Relaxed surfaces of Fe4Ni3 (P-1)

Miller indices refer to the conventional cell with roughly a = 5.1 Å, b = 5.6 Å, c = 6.2 Å, alpha = 68.8°, beta = 89.4°, gamma = 77.3°. A slab's termination, or an adsorbate's site, needn't be the most stable one. Unless it was free, the lattice is the bulk crystal's, which may come from another functional.

A (221) slab (48 Fe and 36 Ni atoms, net moment 164.4 μB), relaxed in r2SCAN:
84
Lattice="6.6989 0 0 -0.0914 11.4894 0 0 0 24.4801" pbc="T T F"
Fe 4.271 0.554 7.02
Fe 6.254 2.258 7.016
Fe 0.931 6.343 6.968
Fe 1.559 3.815 7.144
Fe 3.43 5.429 7.092
Fe 5.177 7.18 7.099
Fe 0.359 8.809 7.133
Fe 2.273 10.361 7.089
Ni 1.911 1.36 7.185
Ni 3.893 2.97 7.211
Ni 5.802 4.694 7.168
Ni 2.787 7.948 7.151
Ni 4.68 9.645 7.176
Ni 6.572 11.287 7.164
Fe 5.602 0.988 9.079
Ni 0.854 2.588 9.136
Fe 2.235 6.657 9.117
Ni 6.533 7.493 9.146
Ni 3.629 10.797 9.123
Fe 1.347 0.063 9.188
Fe 3.189 1.772 9.19
Fe 5.166 3.462 9.177
Ni 2.791 4.236 9.183
Fe 0.396 5.044 9.175
Ni 4.666 5.869 9.152
Fe 4.153 8.359 9.152
Ni 1.75 9.111 9.154
Fe 6.068 9.956 9.205
Ni 2.768 0.374 11.211
Fe 0.339 1.192 11.195
Ni 4.637 2.009 11.216
Fe 2.243 2.867 11.21
Ni 6.555 3.641 11.194
Ni 1.781 5.304 11.208
Fe 6.096 6.09 11.239
Fe 3.66 6.945 11.209
Fe 1.22 7.776 11.214
Ni 5.566 8.567 11.216
Fe 3.146 9.438 11.198
Ni 0.78 10.225 11.241
Fe 5.07 11.025 11.213
Fe 4.187 4.456 11.265
Fe 6.067 2.256 13.241
Fe 1.277 3.89 13.215
Ni 4.593 9.61 13.239
Fe 4.244 0.57 13.266
Fe 1.805 1.401 13.271
Ni 3.683 3.042 13.272
Ni 5.608 4.705 13.286
Fe 3.222 5.478 13.27
Ni 0.828 6.336 13.264
Fe 5.126 7.153 13.286
Ni 2.697 7.972 13.269
Fe 0.303 8.81 13.267
Fe 2.227 10.397 13.282
Ni 6.506 11.268 13.265
Ni 5.631 0.853 15.334
Ni 0.799 2.476 15.329
Fe 5.068 3.302 15.305
Ni 2.673 4.11 15.297
Fe 0.299 4.883 15.303
Ni 4.611 5.758 15.344
Fe 2.276 6.573 15.291
Fe 4.117 8.283 15.292
Fe 6.004 9.879 15.275
Ni 3.623 10.725 15.326
Fe 1.221 11.477 15.328
Fe 3.23 1.689 15.363
Fe 6.562 7.357 15.401
Ni 1.744 9.038 15.358
Ni 2.678 0.398 17.329
Ni 6.362 3.652 17.312
Fe 3.906 4.531 17.336
Ni 1.572 5.375 17.269
Ni 3.554 6.986 17.295
Ni 5.5 8.548 17.317
Ni 0.694 10.19 17.304
Fe 5.014 11.026 17.347
Fe 0.288 1.166 17.382
Fe 2.035 2.917 17.388
Fe 3.101 9.474 17.391
Fe 4.534 2.002 17.512
Fe 5.91 6.087 17.465
Fe 1.194 7.791 17.46

A (01-1) slab (32 Fe and 24 Ni atoms, net moment 109.6 μB), relaxed in r2SCAN with the first 20 atoms held:
56
Lattice="5.012 0 0 -1.3303 9.7349 0 0 0 26.7002" pbc="T T F"
Ni 1.121 7.39 11.262
Fe 3.61 7.432 11.293
Fe -0.119 9.53 11.7
Ni 2.374 9.552 11.748
Ni -0.087 1.963 12.191
Fe 2.437 1.951 12.15
Ni 1.12 4.067 12.655
Fe 3.607 4.079 12.696
Fe -0.179 6.234 13.146
Ni 2.34 6.213 13.099
Fe 1.104 8.333 13.554
Ni 3.594 8.375 13.584
Fe 1.132 0.775 14.044
Fe 3.638 0.775 14.044
Ni 2.352 2.91 14.504
Fe -0.171 2.952 14.534
Fe 1.112 5.05 14.942
Ni 3.605 5.072 14.99
Ni -0.186 7.218 15.433
Fe 2.338 7.206 15.392
Fe -0.179 7.592 7.168
Ni 2.352 7.755 7.271
Fe 4.867 0.091 7.483
Fe 2.308 0.068 7.625
Ni 1.058 2.185 8.088
Fe 3.535 2.23 8.06
Fe -0.117 4.353 8.392
Ni 2.387 4.308 8.562
Fe 1.167 6.412 8.917
Ni 3.648 6.416 8.902
Ni -0.126 8.532 9.403
Fe 2.368 8.569 9.479
Fe -0.083 0.963 9.89
Ni 2.439 0.97 9.867
Fe 1.196 3.085 10.322
Ni 3.697 3.117 10.32
Fe -0.097 5.25 10.769
Fe 2.42 5.263 10.821
Ni 1.054 9.321 15.921
Fe 3.532 9.329 15.912
Fe 1.076 1.742 16.372
Ni 3.581 1.726 16.363
Ni -0.19 3.879 16.847
Fe 2.326 3.854 16.775
Fe 3.521 6.024 17.253
Fe 1.013 6.055 17.324
Ni 2.378 8.207 17.8
Fe -0.139 8.264 17.775
Ni -0.061 0.59 18.177
Fe 2.466 0.551 18.247
Ni 1.197 2.701 18.599
Fe 3.698 2.655 18.64
Ni 2.5 4.809 19.072
Fe 0.033 4.75 19.162
Ni 3.924 6.85 19.386
Fe 1.409 6.967 19.54

A (012) slab (32 Fe and 24 Ni atoms, net moment 109.8 μB), relaxed in r2SCAN with the first 20 atoms held:
56
Lattice="5.012 0 0 2.3629 10.4075 0 0 0 25.8965" pbc="T T F"
Ni 1.318 0.995 11.003
Fe 3.806 1.03 10.978
Ni 2.55 3.135 11.426
Fe 5.04 3.149 11.376
Fe 1.25 5.307 11.835
Ni 3.77 5.27 11.872
Fe 2.542 7.407 12.303
Ni 5.035 7.444 12.266
Ni 6.254 9.579 12.712
Fe 3.765 9.566 12.762
Ni 5.124 1.311 13.135
Fe 2.636 1.277 13.16
Fe 1.33 3.466 13.585
Fe 3.836 3.466 13.585
Ni 2.549 5.62 14.035
Fe 5.037 5.654 14.01
Fe 6.271 7.773 14.408
Ni 3.781 7.759 14.458
Fe 2.481 9.932 14.868
Ni 5.001 9.895 14.905
Fe 2.635 2.35 7.206
Ni 5.151 2.648 7.197
Fe 1.301 4.7 7.427
Fe 3.777 4.604 7.594
Ni 2.432 6.761 8.027
Fe 4.908 6.766 7.974
Fe 6.179 8.875 8.299
Ni 3.677 8.897 8.439
Fe 5.116 0.674 8.658
Ni 2.619 0.581 8.84
Fe 1.345 2.781 9.269
Ni 3.826 2.772 9.259
Fe 2.507 4.937 9.726
Ni 5.014 4.949 9.678
Ni 6.222 7.112 10.101
Fe 3.731 7.057 10.155
Fe 2.423 9.29 10.502
Fe 4.934 9.239 10.575
Fe 1.433 1.626 15.323
Ni 3.93 1.648 15.336
Fe 2.689 3.802 15.764
Ni 5.18 3.783 15.765
Ni 1.404 5.94 16.162
Fe 3.943 5.919 16.176
Fe 2.624 8.115 16.585
Fe 5.104 8.114 16.603
Ni 3.605 10.298 17.125
Fe 6.082 10.346 17.133
Fe 5.04 2.039 17.494
Ni 2.54 2.086 17.454
Fe 1.339 4.223 17.883
Ni 3.879 4.202 17.888
Fe 2.799 6.349 18.33
Ni 5.287 6.389 18.305
Ni 6.687 8.531 18.598
Fe 4.229 8.626 18.728
